Relaxed surfaces of La4Ir2Br (R-3m)

Miller indices refer to the conventional cell with roughly a = 4.2 Å, c = 43.5 Å. A slab's termination, or an adsorbate's site, needn't be the most stable one. Unless it was free, the lattice is the bulk crystal's, which may come from another functional.

A (0001) slab (1 Br, 2 Ir and 4 La atoms), relaxed in r2SCAN:
7
Lattice="4.2223 0 0 -2.1111 3.6566 0 0 0 26.3631" pbc="T T F"
La 0 0 7.804
Ir 0 2.438 9.245
La 2.111 1.219 10.795
Br 0 0 13.182
La 0 2.438 15.568
Ir 2.111 1.219 17.118
La 0 0 18.559

A (0001) slab with H added as an adsorbate (3 Br, 1 H, 6 Ir and 12 La atoms), relaxed in r2SCAN with the first 12 atoms held:
22
Lattice="0 7.3132 0 -6.3334 3.6566 0 0 0 26.3631" pbc="T T F"
La 0 0 6.554
La -2.111 3.657 6.554
La -4.222 7.313 6.554
Ir -4.222 2.438 7.995
Ir 0 2.438 7.995
Ir -2.111 6.094 7.995
La -2.111 1.219 9.545
La -4.222 4.875 9.545
La 0 4.875 9.545
Br 0 0 11.932
Br -2.111 3.657 11.932
Br -4.222 7.313 11.932
La -4.222 2.438 14.287
La 0 2.438 14.318
La -2.111 6.094 14.318
Ir -2.1 1.213 15.841
Ir -4.222 4.888 15.841
Ir -0.011 4.869 15.841
La -6.179 3.567 17.358
La -2.266 3.567 17.358
La -4.222 7.492 17.358
H -4.222 2.438 18.58

A (0001) slab with H added as an adsorbate (3 Br, 1 H, 6 Ir and 12 La atoms), relaxed in r2SCAN with the first 12 atoms held:
22
Lattice="0 7.3132 0 -6.3334 3.6566 0 0 0 26.3631" pbc="T T F"
La 0 0 6.554
La -2.111 3.657 6.554
La -4.222 7.313 6.554
Ir -4.222 2.438 7.995
Ir 0 2.438 7.995
Ir -2.111 6.094 7.995
La -2.111 1.219 9.545
La -4.222 4.875 9.545
La 0 4.875 9.545
Br 0 0 11.932
Br -2.111 3.657 11.932
Br -4.222 7.313 11.932
La -4.297 2.481 14.334
La -2.109 6.006 14.335
La -6.256 6.137 14.335
Ir -2.111 1.219 15.626
Ir -4.221 4.875 15.954
Ir -6.332 8.531 15.954
La -0.156 0.09 17.358
La -2.111 3.477 17.357
La -4.066 7.402 17.357
H -2.109 1.218 18.746

A (0001) slab with H added as an adsorbate (3 Br, 1 H, 6 Ir and 12 La atoms), relaxed in r2SCAN with the first 12 atoms held:
22
Lattice="0 7.3132 0 -6.3334 3.6566 0 0 0 26.3631" pbc="T T F"
La 0 0 6.554
La -2.111 3.657 6.554
La -4.222 7.313 6.554
Ir -4.222 2.438 7.995
Ir 0 2.438 7.995
Ir -2.111 6.094 7.995
La -2.111 1.219 9.545
La -4.222 4.875 9.545
La 0 4.875 9.545
Br 0 0 11.932
Br -2.111 3.657 11.932
Br -4.222 7.313 11.932
La -4.205 2.428 14.322
La -0.018 2.428 14.322
La -2.111 6.115 14.322
Ir -2.111 1.219 15.907
Ir -4.222 4.875 15.879
Ir 0 4.875 15.879
La -6.281 3.626 17.357
La -2.111 3.717 17.357
La -4.275 7.283 17.357
H -2.111 1.219 17.693

A (0001) slab with O added as an adsorbate (3 Br, 6 Ir, 12 La and 1 O atoms), relaxed in r2SCAN with the first 12 atoms held:
22
Lattice="0 7.3132 0 -6.3334 3.6566 0 0 0 26.3631" pbc="T T F"
La 0 0 6.554
La -2.111 3.657 6.554
La -4.222 7.313 6.554
Ir -4.222 2.438 7.995
Ir 0 2.438 7.995
Ir -2.111 6.094 7.995
La -2.111 1.219 9.545
La -4.222 4.875 9.545
La 0 4.875 9.545
Br 0 0 11.932
Br -2.111 3.657 11.932
Br -4.222 7.313 11.932
La -4.222 2.438 14.29
La 0 2.438 14.323
La -2.111 6.094 14.323
Ir -2.081 1.201 15.81
Ir -4.222 4.91 15.81
Ir -0.03 4.858 15.81
La -6.077 3.509 17.449
La -2.368 3.509 17.449
La -4.222 7.609 17.449
O -4.222 2.438 18.34

A (0001) slab with O added as an adsorbate (3 Br, 6 Ir, 12 La and 1 O atoms), relaxed in r2SCAN with the first 12 atoms held:
22
Lattice="0 7.3132 0 -6.3334 3.6566 0 0 0 26.3631" pbc="T T F"
La 0 0 6.554
La -2.111 3.657 6.554
La -4.222 7.313 6.554
Ir -4.222 2.438 7.995
Ir 0 2.438 7.995
Ir -2.111 6.094 7.995
La -2.111 1.219 9.545
La -4.222 4.875 9.545
La 0 4.875 9.545
Br 0 0 11.932
Br -2.111 3.657 11.932
Br -4.222 7.313 11.932
La -4.307 2.487 14.317
La -2.111 5.996 14.317
La -6.249 6.143 14.317
Ir -2.111 1.219 15.495
Ir -4.222 4.875 15.95
Ir 0 4.875 15.95
La -0.195 0.113 17.41
La -2.111 3.432 17.41
La -4.027 7.426 17.41
O -2.111 1.219 18.264

A (0001) slab (1 Br, 2 Ir and 4 La atoms), relaxed in r2SCAN+D4:
7
Lattice="4.2223 0 0 -2.1111 3.6566 0 0 0 26.3631" pbc="T T F"
La 0 0 7.838
Ir 0 2.438 9.28
La 2.111 1.219 10.822
Br 0 0 13.182
La 0 2.438 15.541
Ir 2.111 1.219 17.083
La 0 0 18.525

A (0001) slab with N added as an adsorbate (3 Br, 6 Ir, 12 La and 1 N atoms), relaxed in r2SCAN+D4 with the first 12 atoms held:
22
Lattice="0 7.3132 0 -6.3334 3.6566 0 0 0 26.3631" pbc="T T F"
La 0 0 6.588
La -2.111 3.657 6.588
La -4.222 7.313 6.588
Ir -4.222 2.438 8.03
Ir 0 2.438 8.03
Ir -2.111 6.094 8.03
La -2.111 1.219 9.572
La -4.222 4.875 9.572
La 0 4.875 9.572
Br 0 0 11.932
Br -2.111 3.657 11.932
Br -4.222 7.313 11.932
La -4.261 2.46 14.284
La -2.111 6.048 14.284
La -6.293 6.117 14.284
Ir -2.111 1.219 15.589
Ir -4.223 4.875 15.875
Ir 0 4.876 15.875
La -0.14 0.081 17.415
La -2.113 3.496 17.415
La -4.084 7.395 17.415
N -2.111 1.219 17.913

A (0001) slab with N added as an adsorbate (3 Br, 6 Ir, 12 La and 1 N atoms), relaxed in r2SCAN+D4 with the first 12 atoms held:
22
Lattice="0 7.3132 0 -6.3334 3.6566 0 0 0 26.3631" pbc="T T F"
La 0 0 6.588
La -2.111 3.657 6.588
La -4.222 7.313 6.588
Ir -4.222 2.438 8.03
Ir 0 2.438 8.03
Ir -2.111 6.094 8.03
La -2.111 1.219 9.572
La -4.222 4.875 9.572
La 0 4.875 9.572
Br 0 0 11.932
Br -2.111 3.657 11.932
Br -4.222 7.313 11.932
La -4.222 2.438 14.288
La 0 2.438 14.293
La -2.111 6.094 14.288
Ir -4.169 4.845 15.738
Ir 0 4.937 15.738
Ir -2.164 8.501 15.738
La 0 0.296 17.448
La -1.855 3.509 17.448
La -4.478 7.165 17.448
N 0 2.438 18.18

A (0001) slab with O added as an adsorbate (3 Br, 6 Ir, 12 La and 1 O atoms), relaxed in r2SCAN+D4 with the first 12 atoms held:
22
Lattice="0 7.3132 0 -6.3334 3.6566 0 0 0 26.3631" pbc="T T F"
La 0 0 6.588
La -2.111 3.657 6.588
La -4.222 7.313 6.588
Ir -4.222 2.438 8.03
Ir 0 2.438 8.03
Ir -2.111 6.094 8.03
La -2.111 1.219 9.572
La -4.222 4.875 9.572
La 0 4.875 9.572
Br 0 0 11.932
Br -2.111 3.657 11.932
Br -4.222 7.313 11.932
La -4.222 2.438 14.293
La 0 2.438 14.26
La -2.111 6.094 14.293
Ir -4.192 4.858 15.774
Ir 0 4.911 15.774
Ir -2.142 8.514 15.774
La 0 0.295 17.412
La -1.856 3.509 17.412
La -4.478 7.166 17.412
O 0 2.438 18.297

A (0001) slab with O added as an adsorbate (3 Br, 6 Ir, 12 La and 1 O atoms), relaxed in r2SCAN+D4 with the first 12 atoms held:
22
Lattice="0 7.3132 0 -6.3334 3.6566 0 0 0 26.3631" pbc="T T F"
La 0 0 6.588
La -2.111 3.657 6.588
La -4.222 7.313 6.588
Ir -4.222 2.438 8.03
Ir 0 2.438 8.03
Ir -2.111 6.094 8.03
La -2.111 1.219 9.572
La -4.222 4.875 9.572
La 0 4.875 9.572
Br 0 0 11.932
Br -2.111 3.657 11.932
Br -4.222 7.313 11.932
La -4.306 2.486 14.294
La -2.111 5.997 14.293
La -6.249 6.143 14.293
Ir -2.111 1.219 15.462
Ir -4.223 4.876 15.921
Ir -0.001 4.876 15.921
La -0.195 0.112 17.378
La -2.112 3.432 17.381
La -4.028 7.427 17.381
O -2.112 1.219 18.231

A (0001) slab with CO added as an adsorbate (3 Br, 1 C, 6 Ir, 12 La and 1 O atoms), relaxed in r2SCAN with the first 12 atoms held:
23
Lattice="0 7.3132 0 -6.3334 3.6566 0 0 0 26.3631" pbc="T T F"
La 0 0 6.554
La -2.111 3.657 6.554
La -4.222 7.313 6.554
Ir -4.222 2.438 7.995
Ir 0 2.438 7.995
Ir -2.111 6.094 7.995
La -2.111 1.219 9.545
La -4.222 4.875 9.545
La 0 4.875 9.545
Br 0 0 11.932
Br -2.111 3.657 11.932
Br -4.222 7.313 11.932
La -4.235 2.445 14.315
La -0.004 2.437 14.32
La -2.113 6.098 14.32
Ir -2.097 1.211 15.809
Ir -4.221 4.869 15.849
Ir -6.327 8.534 15.849
La -2.131 3.654 17.409
La -4.23 7.331 17.409
La -0.022 0.013 17.467
C -2.007 1.159 18.189
O -3.075 1.776 18.691

A (0001) slab with CO added as an adsorbate (3 Br, 1 C, 6 Ir, 12 La and 1 O atoms), relaxed in r2SCAN with the first 12 atoms held:
23
Lattice="0 7.3132 0 -6.3334 3.6566 0 0 0 26.3631" pbc="T T F"
La 0 0 6.554
La -2.111 3.657 6.554
La -4.222 7.313 6.554
Ir -4.222 2.438 7.995
Ir 0 2.438 7.995
Ir -2.111 6.094 7.995
La -2.111 1.219 9.545
La -4.222 4.875 9.545
La 0 4.875 9.545
Br 0 0 11.932
Br -2.111 3.657 11.932
Br -4.222 7.313 11.932
La -0.036 2.454 14.305
La -2.082 6.111 14.328
La -4.227 9.712 14.305
Ir -4.224 4.874 15.742
Ir -2.082 1.235 15.815
Ir -6.305 8.549 15.815
La -2.126 3.79 17.359
La -4.114 7.234 17.359
La -0.045 7.287 17.473
C -1.93 6.199 18.626
O -2.96 5.604 19.039

A (0001) slab with N added as an adsorbate (3 Br, 6 Ir, 12 La and 1 N atoms), relaxed in r2SCAN with the first 12 atoms held:
22
Lattice="0 7.3132 0 -6.3334 3.6566 0 0 0 26.3631" pbc="T T F"
La 0 0 6.554
La -2.111 3.657 6.554
La -4.222 7.313 6.554
Ir -4.222 2.438 7.995
Ir 0 2.438 7.995
Ir -2.111 6.094 7.995
La -2.111 1.219 9.545
La -4.222 4.875 9.545
La 0 4.875 9.545
Br 0 0 11.932
Br -2.111 3.657 11.932
Br -4.222 7.313 11.932
La -4.261 2.46 14.312
La -2.112 6.049 14.313
La -6.294 6.118 14.313
Ir -2.112 1.22 15.624
Ir -4.223 4.876 15.912
Ir -0.001 4.876 15.912
La -0.139 0.08 17.45
La -2.114 3.496 17.454
La -4.084 7.396 17.454
N -2.109 1.218 17.95

A (0001) slab with N added as an adsorbate (3 Br, 6 Ir, 12 La and 1 N atoms), relaxed in r2SCAN with the first 12 atoms held:
22
Lattice="0 7.3132 0 -6.3334 3.6566 0 0 0 26.3631" pbc="T T F"
La 0 0 6.554
La -2.111 3.657 6.554
La -4.222 7.313 6.554
Ir -4.222 2.438 7.995
Ir 0 2.438 7.995
Ir -2.111 6.094 7.995
La -2.111 1.219 9.545
La -4.222 4.875 9.545
La 0 4.875 9.545
Br 0 0 11.932
Br -2.111 3.657 11.932
Br -4.222 7.313 11.932
La -4.222 2.438 14.313
La 0 2.438 14.324
La -2.111 6.094 14.313
Ir -4.167 4.843 15.776
Ir 0 4.94 15.776
Ir -2.167 8.5 15.776
La 0 0.298 17.489
La -1.853 3.508 17.489
La -4.48 7.164 17.489
N 0 2.438 18.228

A (0001) slab with O2H added as an adsorbate (3 Br, 1 H, 6 Ir, 12 La and 2 O atoms), relaxed in r2SCAN with the first 12 atoms held:
24
Lattice="0 7.3132 0 -6.3334 3.6566 0 0 0 26.3631" pbc="T T F"
La 0 0 6.554
La -2.111 3.657 6.554
La -4.222 7.313 6.554
Ir -4.222 2.438 7.995
Ir 0 2.438 7.995
Ir -2.111 6.094 7.995
La -2.111 1.219 9.545
La -4.222 4.875 9.545
La 0 4.875 9.545
Br 0 0 11.932
Br -2.111 3.657 11.932
Br -4.222 7.313 11.932
La -0.002 2.436 14.312
La -2.113 6.092 14.326
La -4.224 9.749 14.328
Ir -2.069 1.264 15.791
Ir -4.288 4.891 15.789
Ir -6.321 8.467 15.79
La -2.362 3.905 17.533
La -0.098 6.974 17.529
La -3.888 7.4 17.529
O -2.116 6.093 18.326
O -4.227 9.75 18.701
H -4.229 9.748 19.666

A (0001) slab (1 Br, 2 Ir and 4 La atoms), relaxed in RPBE:
7
Lattice="4.2223 0 0 -2.1111 3.6566 0 0 0 26.531" pbc="T T F"
La 0 0 7.71
Ir 0 2.438 9.187
La 2.111 1.219 10.765
Br 0 0 13.265
La 0 2.438 15.766
Ir 2.111 1.219 17.344
La 0 0 18.821

A (0001) slab with N added as an adsorbate (3 Br, 6 Ir, 12 La and 1 N atoms), relaxed in RPBE with the first 12 atoms held:
22
Lattice="0 7.3132 0 -6.3334 3.6566 0 0 0 26.531" pbc="T T F"
La 0 0 6.46
La -2.111 3.657 6.46
La -4.222 7.313 6.46
Ir -4.222 2.438 7.937
Ir 0 2.438 7.937
Ir -2.111 6.094 7.937
La -2.111 1.219 9.515
La -4.222 4.875 9.515
La 0 4.875 9.515
Br 0 0 12.015
Br -2.111 3.657 12.015
Br -4.222 7.313 12.015
La 0 2.43 14.532
La -2.111 6.087 14.505
La -4.222 9.744 14.505
Ir -4.166 4.834 16.013
Ir 0 4.936 16.015
Ir -2.168 8.491 16.013
La 0 0.295 17.769
La -1.85 3.498 17.766
La -4.484 7.155 17.766
N 0 2.43 18.563

A (0001) slab (3 Br, 6 Ir and 12 La atoms), relaxed in RPBE with the first 12 atoms held:
21
Lattice="0 7.3132 0 -6.3334 3.6566 0 0 0 26.531" pbc="T T F"
La 0 0 6.46
La -2.111 3.657 6.46
La -4.222 7.313 6.46
Ir -4.222 2.438 7.937
Ir 0 2.438 7.937
Ir -2.111 6.094 7.937
La -2.111 1.219 9.515
La -4.222 4.875 9.515
La 0 4.875 9.515
Br 0 0 12.015
Br -2.111 3.657 12.015
Br -4.222 7.313 12.015
La 0 2.431 14.503
La -2.111 6.088 14.503
La -4.222 9.745 14.503
Ir -4.222 4.869 16.085
Ir 0 4.869 16.085
Ir -2.111 8.526 16.085
La -2.112 3.651 17.561
La -4.222 7.307 17.561
La 0 7.306 17.561
